Relaxed structures: R3m MoS2(0001) on Pnnm RuAs2(001)

4 cells of MoS2(0001) on 1 of RuAs2(001), with [10-10] along [100]; the film is strained by −1.4% and −2.5% in the plane and +1.4% along its normal. The learned potential PET-MAD placed the film on the substrate, for up to three pairs of terminations. DFT then relaxed up to 6 Å on each side of the interface, with the rest of the substrate held and the rest of the film rigid, and the same atoms of each slab alone.

The strained slab of R3m MoS2(0001) alone (16 Mo and 32 S atoms), relaxed in r2SCAN+rVV10:
48
Lattice="5.4274 0 0 0 6.1928 0 0 0 35.84" pbc="T T F"
S 3.41 1.311 7.023
S 0.696 2.859 7.023
S 3.41 4.407 7.023
S 0.696 5.955 7.023
Mo 5.215 1.31 8.594
Mo 2.502 2.858 8.594
Mo 5.215 4.406 8.595
Mo 2.502 5.954 8.594
S 3.409 1.313 10.165
S 0.695 2.86 10.165
S 3.409 4.408 10.165
S 0.695 5.957 10.165
S 1.616 1.317 13.208
S 4.33 2.866 13.208
S 1.616 4.414 13.208
S 4.33 5.962 13.208
Mo 3.422 1.316 14.78
Mo 0.709 2.864 14.78
Mo 3.422 4.413 14.78
Mo 0.709 5.961 14.78
S 1.617 1.317 16.352
S 4.331 2.865 16.352
S 1.617 4.413 16.352
S 4.331 5.961 16.352
S 5.234 1.317 19.494
S 2.521 2.866 19.494
S 5.234 4.414 19.494
S 2.521 5.962 19.494
Mo 1.613 1.316 21.067
Mo 4.327 2.864 21.067
Mo 1.613 4.413 21.067
Mo 4.327 5.961 21.067
S 5.235 1.317 22.639
S 2.522 2.865 22.639
S 5.235 4.413 22.639
S 2.522 5.961 22.639
S 3.433 1.32 25.674
S 0.72 2.868 25.674
S 3.433 4.416 25.674
S 0.72 5.965 25.674
Mo 5.239 1.317 27.245
Mo 2.526 2.865 27.245
Mo 5.239 4.413 27.245
Mo 2.526 5.962 27.245
S 3.434 1.318 28.817
S 0.72 2.866 28.817
S 3.434 4.414 28.817
S 0.72 5.963 28.817
